Relaxed structures from a DFT study of the Lomer edge dislocation in Si (Fd-3m)

They can include metastable forms and reference structures, such as a clean host or a free molecule. Learned potentials proposed many of the starting structures, and made any amorphous part.

A clean dipole's atoms and cell (Si280), relaxed in r2SCAN:
280
Lattice="19.118 -19.3038 -1.9265 19.1181 19.3038 1.9234 0 0 7.6996" pbc="T T T"
Si 19.199 -17.25 -0.001
Si 21.216 -15.867 -0.002
Si 17.39 -15.843 -0.002
Si 15.894 -11.681 -0.001
Si 19.629 -11.74 -0.002
Si 23.47 -11.733 -0.002
Si 12.127 -11.556 -0.002
Si 25.45 -10.369 -0.002
Si 10.195 -10.292 -0.001
Si 14.051 -10.293 -0.001
Si 17.783 -10.32 -0.001
Si 21.552 -10.346 -0.002
Si 8.274 -6.472 -0.001
Si 12.115 -6.473 -0.001
Si 15.826 -6.31 -0.001
Si 19.531 -6.195 -0.002
Si 23.397 -6.167 -0.002
Si 27.351 -6.034 -0.002
Si 31.275 -6.035 -0.002
Si 10.194 -5.238 0.001
Si 6.491 -5.023 0
Si 13.898 -5.023 -0.002
Si 17.579 -4.816 -0.001
Si 21.395 -4.807 -0.002
Si 25.289 -4.739 -0.002
Si 33.338 -4.74 -0.002
Si 29.313 -4.571 -0.002
Si 9.003 -1.245 -0.001
Si 11.385 -1.246 -0.002
Si 5.411 -0.766 0
Si 14.977 -0.766 -0.001
Si 1.54 -0.71 0
Si 18.849 -0.71 -0.001
Si 22.723 -0.667 -0.002
Si 35.904 -0.667 -0.003
Si 26.665 -0.544 -0.002
Si 31.962 -0.544 -0.002
Si 18.849 -18.593 1.924
Si 17.58 -14.487 1.923
Si 21.395 -14.497 1.923
Si 19.531 -13.108 1.923
Si 23.397 -13.136 1.923
Si 15.827 -12.993 1.924
Si 10.195 -9.012 1.924
Si 14.051 -9.01 1.924
Si 17.783 -8.984 1.924
Si 21.552 -8.955 1.923
Si 25.45 -8.934 1.923
Si 29.313 -8.926 1.923
Si 8.263 -7.747 1.923
Si 12.126 -7.747 1.924
Si 15.894 -7.623 1.924
Si 19.628 -7.562 1.923
Si 23.47 -7.569 1.923
Si 27.376 -7.482 1.923
Si 10.195 -3.993 1.925
Si 6.583 -3.722 1.925
Si 13.805 -3.722 1.923
Si 17.389 -3.46 1.923
Si 21.216 -3.436 1.923
Si 25.164 -3.341 1.922
Si 33.464 -3.342 1.923
Si 29.314 -3.109 1.923
Si 8.506 -2.478 1.924
Si 11.883 -2.478 1.923
Si 4.987 -2.099 1.925
Si 15.402 -2.099 1.924
Si 19.199 -2.053 1.923
Si 23.056 -2.021 1.923
Si 35.569 -2.02 1.922
Si 27.058 -1.893 1.923
Si 31.569 -1.894 1.923
Si 7.939 1.894 1.924
Si 12.449 1.894 1.924
Si 3.938 2.021 1.925
Si 16.451 2.021 1.923
Si 20.309 2.054 1.923
Si 24.106 2.099 1.924
Si 34.521 2.1 1.922
Si 27.624 2.479 1.921
Si 31.002 2.478 1.924
Si 10.194 3.109 1.924
Si 6.044 3.342 1.924
Si 14.344 3.341 1.924
Si 18.292 3.436 1.924
Si 22.119 3.46 1.924
Si 25.702 3.723 1.922
Si 32.924 3.722 1.923
Si 29.314 3.993 1.924
Si 8.258 7.483 1.924
Si 12.132 7.483 1.924
Si 16.038 7.569 1.924
Si 19.88 7.563 1.924
Si 23.614 7.623 1.923
Si 27.381 7.747 1.923
Si 10.195 8.927 1.924
Si 14.058 8.934 1.924
Si 17.956 8.956 1.924
Si 21.724 8.984 1.923
Si 25.457 9.01 1.924
Si 23.681 12.993 1.923
Si 16.111 13.137 1.925
Si 19.976 13.109 1.924
Si 18.112 14.497 1.924
Si 21.928 14.487 1.924
Si 19.199 -17.25 3.849
Si 21.216 -15.867 3.848
Si 17.39 -15.843 3.848
Si 15.894 -11.681 3.849
Si 19.628 -11.741 3.848
Si 23.47 -11.734 3.848
Si 12.127 -11.556 3.848
Si 25.45 -10.369 3.848
Si 10.195 -10.292 3.849
Si 14.051 -10.293 3.849
Si 17.783 -10.32 3.849
Si 21.552 -10.346 3.848
Si 8.274 -6.473 3.849
Si 12.115 -6.473 3.849
Si 15.826 -6.31 3.848
Si 19.531 -6.195 3.848
Si 23.397 -6.166 3.847
Si 27.351 -6.034 3.848
Si 31.275 -6.035 3.848
Si 6.491 -5.024 3.849
Si 13.898 -5.024 3.848
Si 17.579 -4.816 3.848
Si 21.395 -4.807 3.848
Si 25.289 -4.739 3.848
Si 33.338 -4.74 3.848
Si 29.313 -4.571 3.848
Si 9.003 -1.245 3.849
Si 11.385 -1.245 3.848
Si 5.411 -0.766 3.85
Si 14.977 -0.766 3.849
Si 1.54 -0.71 3.85
Si 18.849 -0.71 3.848
Si 22.723 -0.667 3.848
Si 35.903 -0.667 3.847
Si 26.665 -0.544 3.848
Si 31.961 -0.544 3.848
Si 7.546 0.544 3.849
Si 12.842 0.544 3.849
Si 3.604 0.667 3.85
Si 16.785 0.668 3.848
Si 20.658 0.71 3.848
Si 24.53 0.766 3.849
Si 34.096 0.767 3.847
Si 28.122 1.245 3.846
Si 30.504 1.245 3.848
Si 10.195 4.571 3.849
Si 6.17 4.74 3.849
Si 14.219 4.739 3.849
Si 18.113 4.807 3.849
Si 21.929 4.817 3.849
Si 25.609 5.023 3.847
Si 33.017 5.024 3.847
Si 29.314 5.239 3.849
Si 8.233 6.035 3.849
Si 12.157 6.035 3.849
Si 16.11 6.167 3.849
Si 19.977 6.195 3.849
Si 23.681 6.311 3.848
Si 27.392 6.472 3.848
Si 31.234 6.473 3.846
Si 17.956 10.347 3.849
Si 21.724 10.32 3.848
Si 25.457 10.293 3.848
Si 14.058 10.369 3.849
Si 16.038 11.734 3.849
Si 19.879 11.741 3.849
Si 23.614 11.681 3.848
Si 12.132 11.821 3.849
Si 22.118 15.843 3.849
Si 18.292 15.868 3.849
Si 20.309 17.25 3.848
Si 10.194 -5.239 3.85
Si 18.849 -18.594 5.774
Si 17.579 -14.487 5.773
Si 21.395 -14.497 5.773
Si 19.531 -13.108 5.773
Si 23.396 -13.136 5.773
Si 15.826 -12.994 5.774
Si 10.195 -9.012 5.774
Si 14.051 -9.009 5.774
Si 17.783 -8.984 5.773
Si 21.552 -8.955 5.773
Si 25.45 -8.934 5.773
Si 29.313 -8.927 5.773
Si 8.263 -7.747 5.774
Si 12.127 -7.747 5.773
Si 15.894 -7.622 5.774
Si 19.628 -7.562 5.773
Si 23.47 -7.569 5.772
Si 27.377 -7.483 5.773
Si 10.194 -3.993 5.775
Si 6.583 -3.722 5.774
Si 13.806 -3.722 5.773
Si 17.389 -3.46 5.773
Si 21.216 -3.436 5.773
Si 25.163 -3.341 5.773
Si 33.463 -3.342 5.773
Si 29.314 -3.11 5.773
Si 8.506 -2.478 5.774
Si 11.883 -2.479 5.773
Si 4.987 -2.099 5.774
Si 15.402 -2.099 5.773
Si 19.198 -2.053 5.773
Si 23.056 -2.02 5.773
Si 35.569 -2.02 5.772
Si 27.058 -1.894 5.773
Si 31.568 -1.894 5.773
Si 7.939 1.894 5.774
Si 12.449 1.894 5.774
Si 3.938 2.021 5.775
Si 16.451 2.021 5.774
Si 20.31 2.054 5.773
Si 24.106 2.099 5.774
Si 34.521 2.1 5.772
Si 27.625 2.479 5.771
Si 31.002 2.478 5.773
Si 10.194 3.11 5.774
Si 6.044 3.342 5.774
Si 14.344 3.341 5.774
Si 18.292 3.436 5.774
Si 22.119 3.46 5.774
Si 25.702 3.722 5.772
Si 32.924 3.722 5.772
Si 29.314 3.993 5.774
Si 8.258 7.483 5.774
Si 12.132 7.483 5.774
Si 16.038 7.569 5.774
Si 19.88 7.562 5.774
Si 23.614 7.623 5.773
Si 27.381 7.747 5.773
Si 10.195 8.927 5.774
Si 14.058 8.934 5.774
Si 17.956 8.956 5.774
Si 21.724 8.984 5.773
Si 25.457 9.01 5.774
Si 23.681 12.993 5.773
Si 16.111 13.137 5.774
Si 19.976 13.108 5.774
Si 18.113 14.497 5.774
Si 21.928 14.487 5.773
Si 7.546 0.544 7.699
Si 12.842 0.544 7.699
Si 3.604 0.667 7.7
Si 16.785 0.667 7.698
Si 20.658 0.711 7.698
Si 24.53 0.766 7.698
Si 34.097 0.767 7.697
Si 28.122 1.246 7.696
Si 30.504 1.245 7.698
Si 10.195 4.571 7.699
Si 6.17 4.74 7.699
Si 14.219 4.739 7.699
Si 18.113 4.807 7.698
Si 21.929 4.816 7.699
Si 25.609 5.024 7.697
Si 33.017 5.023 7.697
Si 29.313 5.239 7.699
Si 8.233 6.035 7.699
Si 12.157 6.035 7.699
Si 16.111 6.167 7.699
Si 19.977 6.195 7.699
Si 23.681 6.311 7.697
Si 27.392 6.472 7.698
Si 31.234 6.473 7.696
Si 17.956 10.347 7.699
Si 21.724 10.32 7.698
Si 25.457 10.294 7.699
Si 14.058 10.37 7.699
Si 16.038 11.734 7.699
Si 19.879 11.741 7.699
Si 23.614 11.681 7.698
Si 12.132 11.821 7.699
Si 22.118 15.843 7.698
Si 18.292 15.868 7.699
Si 20.309 17.25 7.698

A clean dipole's atoms and cell (Si280), relaxed in r2SCAN:
280
Lattice="20.3422 -19.073 -1.9242 18.4203 19.073 1.9268 0 0 7.6996" pbc="T T T"
Si 20.445 -18.394 0
Si 18.588 -17.008 -0.001
Si 24.625 -12.952 0
Si 16.882 -12.91 -0.001
Si 20.733 -12.904 0
Si 26.635 -11.652 0
Si 14.952 -11.591 0
Si 22.718 -11.568 0
Si 18.813 -11.548 -0.001
Si 12.98 -7.621 0
Si 9.21 -7.512 -0.001
Si 16.821 -7.537 0
Si 20.805 -7.539 0
Si 24.739 -7.409 0
Si 28.624 -7.422 0
Si 18.811 -6.286 0
Si 11.123 -6.202 -0.001
Si 14.824 -6.239 0
Si 7.317 -6.144 -0.001
Si 22.715 -6.123 0
Si 26.716 -6.012 0
Si 30.536 -5.973 0.001
Si 16.495 -2.546 0
Si 20.239 -2.202 0
Si 24.706 -2.155 0
Si 5.5 -2.133 -0.001
Si 9.303 -2.116 0
Si 36.687 -2.054 0.001
Si 12.676 -2.003 -0.001
Si 32.801 -1.995 0.001
Si 28.681 -1.289 0.001
Si 14.737 -1.046 0
Si 18.19 -1.044 0
Si 7.421 -0.806 0
Si 3.702 -0.69 0
Si 34.82 -0.663 0.001
Si 30.997 -0.509 0.001
Si 10.898 -0.366 -0.001
Si 23.558 -0.172 0
Si 21.21 -0.146 0.001
Si 22.549 -15.654 1.925
Si 18.702 -15.645 1.924
Si 16.833 -14.253 1.924
Si 20.658 -14.272 1.924
Si 24.552 -14.323 1.925
Si 14.955 -10.255 1.925
Si 11.106 -10.241 1.924
Si 18.829 -10.193 1.924
Si 22.764 -10.196 1.925
Si 26.66 -10.237 1.925
Si 13.021 -8.935 1.924
Si 16.86 -8.884 1.925
Si 20.808 -8.886 1.925
Si 24.729 -8.819 1.925
Si 28.597 -8.828 1.925
Si 18.774 -4.967 1.925
Si 11.098 -4.88 1.924
Si 14.731 -4.909 1.924
Si 7.338 -4.803 1.924
Si 22.664 -4.742 1.924
Si 26.743 -4.6 1.925
Si 30.547 -4.538 1.926
Si 16.739 -3.793 1.925
Si 5.435 -3.47 1.924
Si 9.264 -3.463 1.925
Si 20.603 -3.491 1.925
Si 12.857 -3.389 1.924
Si 24.671 -3.438 1.925
Si 32.652 -3.353 1.926
Si 28.617 -2.995 1.926
Si 17.55 0.146 1.925
Si 15.202 0.172 1.924
Si 27.862 0.365 1.926
Si 7.763 0.509 1.925
Si 3.94 0.662 1.925
Si 35.058 0.69 1.926
Si 31.339 0.806 1.925
Si 20.569 1.044 1.925
Si 24.022 1.044 1.925
Si 10.079 1.289 1.924
Si 5.959 1.995 1.925
Si 26.083 2.001 1.925
Si 2.073 2.054 1.924
Si 29.456 2.116 1.925
Si 33.26 2.133 1.925
Si 14.054 2.155 1.925
Si 18.52 2.202 1.926
Si 22.265 2.546 1.925
Si 8.224 5.973 1.925
Si 12.044 6.012 1.925
Si 16.044 6.122 1.926
Si 31.442 6.143 1.926
Si 23.936 6.237 1.925
Si 27.636 6.201 1.925
Si 19.948 6.286 1.925
Si 10.136 7.422 1.925
Si 14.021 7.409 1.926
Si 17.955 7.538 1.926
Si 21.939 7.536 1.925
Si 29.549 7.511 1.926
Si 25.779 7.62 1.925
Si 19.947 11.547 1.925
Si 16.042 11.568 1.926
Si 23.808 11.591 1.925
Si 12.125 11.652 1.926
Si 18.027 12.903 1.926
Si 21.878 12.91 1.926
Si 14.135 12.952 1.926
Si 20.173 17.007 1.926
Si 18.316 18.394 1.926
Si 20.445 -18.394 3.849
Si 18.587 -17.008 3.849
Si 24.625 -12.952 3.85
Si 16.882 -12.91 3.849
Si 20.733 -12.904 3.849
Si 26.635 -11.652 3.85
Si 14.952 -11.591 3.849
Si 22.718 -11.568 3.85
Si 18.812 -11.548 3.849
Si 12.98 -7.621 3.849
Si 9.21 -7.512 3.849
Si 20.805 -7.539 3.849
Si 24.739 -7.409 3.849
Si 11.123 -6.202 3.849
Si 14.824 -6.238 3.85
Si 7.317 -6.144 3.849
Si 22.715 -6.123 3.849
Si 26.716 -6.012 3.85
Si 20.239 -2.202 3.849
Si 24.707 -2.155 3.85
Si 5.5 -2.133 3.849
Si 9.303 -2.116 3.85
Si 12.676 -2.003 3.849
Si 14.736 -1.046 3.849
Si 18.189 -1.045 3.85
Si 7.421 -0.806 3.85
Si 3.702 -0.69 3.85
Si 10.897 -0.366 3.849
Si 10.143 2.994 3.85
Si 6.108 3.353 3.849
Si 29.496 3.462 3.85
Si 8.213 4.538 3.849
Si 24.029 4.907 3.85
Si 27.662 4.878 3.85
Si 10.163 8.828 3.85
Si 21.899 8.883 3.849
Si 25.738 8.934 3.85
Si 23.805 10.254 3.85
Si 16.821 -7.537 3.85
Si 28.624 -7.422 3.85
Si 18.811 -6.287 3.85
Si 30.536 -5.973 3.851
Si 16.494 -2.546 3.85
Si 36.687 -2.054 3.851
Si 32.801 -1.995 3.851
Si 28.681 -1.289 3.851
Si 34.82 -0.663 3.851
Si 30.997 -0.509 3.85
Si 23.557 -0.172 3.85
Si 21.209 -0.146 3.85
Si 14.089 3.438 3.85
Si 25.903 3.387 3.85
Si 18.156 3.49 3.851
Si 33.325 3.47 3.85
Si 22.02 3.792 3.85
Si 12.017 4.6 3.85
Si 16.095 4.742 3.851
Si 31.422 4.803 3.851
Si 19.985 4.967 3.85
Si 14.031 8.819 3.851
Si 17.952 8.885 3.851
Si 12.1 10.237 3.851
Si 15.995 10.196 3.851
Si 19.93 10.193 3.85
Si 27.653 10.24 3.85
Si 14.208 14.323 3.851
Si 18.102 14.272 3.851
Si 21.927 14.253 3.851
Si 20.058 15.645 3.851
Si 16.211 15.654 3.85
Si 22.549 -15.654 5.775
Si 18.702 -15.645 5.774
Si 16.833 -14.253 5.774
Si 20.658 -14.272 5.774
Si 24.552 -14.323 5.775
Si 14.955 -10.255 5.774
Si 11.106 -10.241 5.773
Si 18.829 -10.193 5.774
Si 22.765 -10.197 5.774
Si 26.66 -10.237 5.775
Si 13.021 -8.935 5.774
Si 16.86 -8.884 5.775
Si 20.808 -8.886 5.774
Si 24.729 -8.819 5.774
Si 28.597 -8.828 5.775
Si 18.774 -4.967 5.775
Si 11.098 -4.88 5.774
Si 14.731 -4.909 5.775
Si 7.338 -4.803 5.774
Si 22.665 -4.742 5.774
Si 26.743 -4.6 5.775
Si 30.547 -4.538 5.776
Si 16.739 -3.793 5.775
Si 5.435 -3.47 5.774
Si 9.264 -3.463 5.775
Si 20.603 -3.49 5.775
Si 12.857 -3.389 5.774
Si 24.671 -3.438 5.775
Si 32.652 -3.353 5.776
Si 28.617 -2.995 5.775
Si 17.549 0.146 5.775
Si 15.201 0.171 5.774
Si 27.862 0.365 5.776
Si 7.763 0.509 5.775
Si 3.94 0.663 5.774
Si 35.058 0.69 5.775
Si 31.339 0.806 5.775
Si 20.569 1.044 5.776
Si 24.022 1.045 5.775
Si 10.079 1.289 5.774
Si 5.959 1.995 5.774
Si 26.083 2.001 5.775
Si 2.073 2.054 5.774
Si 29.456 2.116 5.775
Si 33.26 2.133 5.775
Si 14.053 2.155 5.775
Si 18.52 2.202 5.776
Si 22.264 2.545 5.775
Si 8.224 5.973 5.774
Si 12.044 6.012 5.775
Si 16.044 6.122 5.776
Si 31.442 6.143 5.776
Si 23.936 6.237 5.775
Si 27.636 6.201 5.775
Si 19.948 6.286 5.775
Si 10.136 7.422 5.775
Si 14.021 7.409 5.776
Si 17.955 7.538 5.776
Si 21.939 7.536 5.774
Si 29.549 7.511 5.775
Si 25.779 7.62 5.775
Si 19.947 11.547 5.775
Si 16.042 11.568 5.776
Si 23.808 11.591 5.775
Si 12.125 11.652 5.775
Si 18.027 12.903 5.775
Si 21.878 12.91 5.776
Si 14.135 12.952 5.775
Si 20.173 17.007 5.775
Si 18.316 18.394 5.775
Si 10.143 2.994 7.699
Si 6.108 3.353 7.699
Si 14.089 3.438 7.7
Si 25.903 3.387 7.7
Si 18.156 3.49 7.701
Si 29.496 3.462 7.699
Si 33.325 3.47 7.7
Si 22.02 3.792 7.7
Si 8.213 4.538 7.699
Si 12.017 4.6 7.7
Si 16.095 4.742 7.701
Si 31.422 4.803 7.7
Si 24.029 4.907 7.699
Si 27.662 4.878 7.7
Si 19.985 4.967 7.7
Si 10.163 8.828 7.7
Si 14.031 8.819 7.701
Si 17.952 8.886 7.701
Si 21.899 8.883 7.699
Si 25.738 8.934 7.7
Si 12.1 10.237 7.7
Si 15.995 10.196 7.701
Si 19.93 10.193 7.7
Si 27.653 10.239 7.7
Si 23.805 10.254 7.7
Si 14.209 14.323 7.7
Si 18.102 14.272 7.7
Si 21.927 14.253 7.7
Si 20.058 15.644 7.7
Si 16.211 15.654 7.7

A clean dipole's atoms and cell (Si280, net moment 0.1 μB), relaxed in r2SCAN:
280
Lattice="19.4453 -19.1253 -1.9249 19.2678 19.1253 1.9249 0 0 7.6996" pbc="T T T"
Si 19.598 -18.451 0
Si 17.782 -17.046 0
Si 24.032 -13.006 0
Si 16.301 -12.94 0
Si 20.14 -12.949 0
Si 26.079 -11.708 0
Si 14.413 -11.597 0
Si 18.253 -11.582 0
Si 22.155 -11.614 -0.001
Si 12.623 -7.642 0
Si 16.454 -7.55 0
Si 20.406 -7.591 -0.001
Si 8.858 -7.544 0
Si 24.355 -7.461 -0.001
Si 28.243 -7.443 0
Si 14.484 -6.253 0
Si 18.46 -6.296 0
Si 6.979 -6.193 0
Si 10.79 -6.228 0
Si 22.343 -6.196 -0.001
Si 26.356 -6.042 -0.001
Si 30.176 -5.962 0
Si 16.347 -2.522 0
Si 24.497 -2.269 -0.001
Si 5.381 -2.175 0
Si 9.152 -2.196 0
Si 20.121 -2.191 -0.001
Si 36.557 -2.059 0
Si 12.547 -2.015 -0.001
Si 32.678 -1.986 0
Si 28.592 -1.137 0.001
Si 14.604 -1.014 0
Si 18.08 -1.038 0
Si 7.318 -0.846 0
Si 3.638 -0.695 0
Si 34.733 -0.646 0
Si 10.759 -0.446 -0.001
Si 30.955 -0.445 0
Si 21.227 -0.179 0
Si 23.585 -0.182 0
Si 17.996 -15.69 1.925
Si 21.836 -15.708 1.925
Si 23.878 -14.375 1.924
Si 16.17 -14.276 1.924
Si 19.982 -14.313 1.924
Si 10.646 -10.263 1.925
Si 14.494 -10.267 1.925
Si 26.18 -10.287 1.925
Si 18.344 -10.232 1.925
Si 22.276 -10.245 1.924
Si 12.581 -8.954 1.925
Si 16.419 -8.897 1.925
Si 20.342 -8.933 1.924
Si 24.274 -8.872 1.924
Si 28.139 -8.852 1.925
Si 18.488 -4.973 1.925
Si 7.081 -4.863 1.925
Si 10.851 -4.909 1.925
Si 14.467 -4.919 1.925
Si 22.347 -4.825 1.924
Si 26.452 -4.628 1.924
Si 30.265 -4.516 1.925
Si 16.479 -3.787 1.925
Si 5.222 -3.503 1.925
Si 9.019 -3.524 1.925
Si 20.351 -3.515 1.924
Si 24.357 -3.531 1.924
Si 12.628 -3.406 1.924
Si 32.418 -3.336 1.925
Si 28.364 -2.968 1.925
Si 15.128 0.182 1.925
Si 17.485 0.178 1.925
Si 7.756 0.445 1.925
Si 27.953 0.446 1.925
Si 3.978 0.646 1.925
Si 35.073 0.695 1.925
Si 31.393 0.846 1.925
Si 20.633 1.039 1.925
Si 24.108 1.014 1.925
Si 10.119 1.136 1.924
Si 6.033 1.985 1.925
Si 26.165 2.016 1.926
Si 2.155 2.059 1.925
Si 18.591 2.191 1.926
Si 29.559 2.197 1.925
Si 33.33 2.175 1.925
Si 14.216 2.269 1.926
Si 22.366 2.522 1.925
Si 8.535 5.962 1.925
Si 12.356 6.042 1.926
Si 16.369 6.197 1.926
Si 27.922 6.229 1.925
Si 31.733 6.193 1.925
Si 20.252 6.296 1.925
Si 24.227 6.253 1.925
Si 10.468 7.442 1.925
Si 14.357 7.461 1.926
Si 29.853 7.544 1.925
Si 18.306 7.591 1.926
Si 22.258 7.55 1.925
Si 26.088 7.642 1.925
Si 16.556 11.614 1.925
Si 20.459 11.581 1.925
Si 24.299 11.597 1.925
Si 12.632 11.708 1.925
Si 18.571 12.949 1.925
Si 22.41 12.94 1.925
Si 14.68 13.006 1.925
Si 20.929 17.045 1.925
Si 19.113 18.451 1.925
Si 19.598 -18.451 3.85
Si 17.782 -17.046 3.85
Si 24.032 -13.006 3.85
Si 16.301 -12.94 3.85
Si 20.14 -12.949 3.849
Si 26.079 -11.708 3.85
Si 18.253 -11.582 3.85
Si 22.155 -11.614 3.849
Si 20.406 -7.591 3.849
Si 8.858 -7.544 3.85
Si 24.355 -7.462 3.849
Si 28.243 -7.443 3.85
Si 14.484 -6.253 3.85
Si 18.46 -6.296 3.85
Si 6.979 -6.193 3.85
Si 10.79 -6.228 3.85
Si 22.343 -6.196 3.849
Si 26.356 -6.042 3.849
Si 30.176 -5.962 3.85
Si 16.346 -2.522 3.85
Si 24.496 -2.269 3.849
Si 20.121 -2.191 3.849
Si 36.557 -2.059 3.85
Si 12.547 -2.015 3.849
Si 32.679 -1.986 3.85
Si 14.604 -1.014 3.849
Si 18.079 -1.039 3.85
Si 7.318 -0.847 3.85
Si 34.733 -0.646 3.85
Si 10.759 -0.446 3.85
Si 21.227 -0.178 3.85
Si 10.348 2.968 3.85
Si 6.293 3.335 3.85
Si 29.692 3.524 3.85
Si 33.489 3.503 3.85
Si 22.233 3.787 3.85
Si 8.446 4.516 3.85
Si 27.861 4.909 3.85
Si 31.631 4.863 3.85
Si 22.293 8.897 3.85
Si 26.131 8.954 3.85
Si 24.217 10.267 3.85
Si 28.066 10.264 3.85
Si 16.875 15.708 3.85
Si 20.715 15.69 3.85
Si 14.413 -11.597 3.85
Si 12.623 -7.642 3.85
Si 16.454 -7.55 3.85
Si 5.381 -2.175 3.85
Si 9.152 -2.196 3.85
Si 28.593 -1.137 3.851
Si 3.638 -0.695 3.85
Si 30.956 -0.445 3.85
Si 23.584 -0.182 3.85
Si 26.084 3.407 3.851
Si 14.355 3.531 3.851
Si 18.361 3.514 3.85
Si 12.259 4.628 3.851
Si 16.365 4.825 3.851
Si 24.245 4.919 3.85
Si 20.224 4.973 3.85
Si 10.572 8.852 3.85
Si 14.438 8.871 3.851
Si 18.37 8.933 3.851
Si 16.435 10.245 3.85
Si 20.368 10.232 3.85
Si 12.531 10.287 3.85
Si 18.729 14.312 3.85
Si 22.541 14.276 3.85
Si 14.833 14.375 3.85
Si 17.996 -15.69 5.775
Si 21.836 -15.708 5.775
Si 23.878 -14.375 5.774
Si 16.17 -14.276 5.774
Si 19.982 -14.313 5.774
Si 10.646 -10.263 5.775
Si 14.494 -10.267 5.775
Si 26.18 -10.287 5.774
Si 18.344 -10.232 5.774
Si 22.276 -10.245 5.774
Si 12.581 -8.954 5.775
Si 16.418 -8.897 5.775
Si 20.342 -8.933 5.774
Si 24.274 -8.872 5.774
Si 28.139 -8.852 5.775
Si 18.488 -4.973 5.774
Si 7.081 -4.863 5.775
Si 10.851 -4.909 5.775
Si 14.467 -4.919 5.775
Si 22.347 -4.825 5.774
Si 26.452 -4.628 5.774
Si 30.265 -4.516 5.775
Si 16.479 -3.787 5.775
Si 5.222 -3.503 5.775
Si 9.019 -3.524 5.775
Si 20.352 -3.515 5.774
Si 24.357 -3.531 5.774
Si 12.628 -3.406 5.774
Si 32.418 -3.336 5.775
Si 28.364 -2.968 5.775
Si 15.128 0.182 5.775
Si 17.485 0.178 5.775
Si 7.756 0.445 5.775
Si 27.953 0.446 5.775
Si 3.978 0.646 5.775
Si 35.073 0.695 5.774
Si 31.393 0.847 5.775
Si 20.632 1.038 5.775
Si 24.108 1.014 5.775
Si 10.118 1.137 5.774
Si 6.033 1.986 5.775
Si 26.165 2.016 5.776
Si 2.155 2.059 5.775
Si 18.591 2.191 5.775
Si 29.559 2.197 5.775
Si 33.33 2.175 5.775
Si 14.217 2.27 5.776
Si 22.365 2.522 5.775
Si 8.535 5.962 5.775
Si 12.356 6.042 5.776
Si 16.369 6.196 5.776
Si 27.922 6.229 5.775
Si 31.733 6.193 5.775
Si 20.252 6.296 5.775
Si 24.227 6.253 5.775
Si 10.468 7.442 5.775
Si 14.357 7.461 5.776
Si 29.853 7.544 5.775
Si 18.306 7.591 5.776
Si 22.258 7.55 5.774
Si 26.089 7.642 5.775
Si 16.556 11.614 5.775
Si 20.459 11.581 5.775
Si 24.299 11.597 5.774
Si 12.632 11.708 5.775
Si 18.571 12.949 5.775
Si 22.41 12.94 5.775
Si 14.679 13.006 5.775
Si 20.929 17.045 5.775
Si 19.113 18.451 5.775
Si 10.347 2.968 7.7
Si 6.293 3.336 7.7
Si 26.084 3.407 7.7
Si 14.354 3.531 7.701
Si 18.36 3.514 7.7
Si 29.692 3.525 7.699
Si 33.489 3.503 7.7
Si 22.233 3.787 7.7
Si 8.446 4.516 7.7
Si 12.259 4.628 7.701
Si 16.365 4.825 7.701
Si 24.245 4.92 7.7
Si 27.861 4.909 7.7
Si 31.631 4.863 7.7
Si 20.224 4.973 7.7
Si 10.572 8.852 7.7
Si 14.438 8.871 7.701
Si 18.37 8.933 7.7
Si 22.293 8.897 7.699
Si 26.131 8.954 7.7
Si 16.435 10.245 7.7
Si 20.368 10.232 7.7
Si 12.531 10.287 7.7
Si 24.218 10.267 7.699
Si 28.066 10.264 7.7
Si 18.729 14.312 7.7
Si 22.541 14.276 7.7
Si 14.833 14.375 7.7
Si 16.875 15.708 7.7
Si 20.715 15.689 7.7
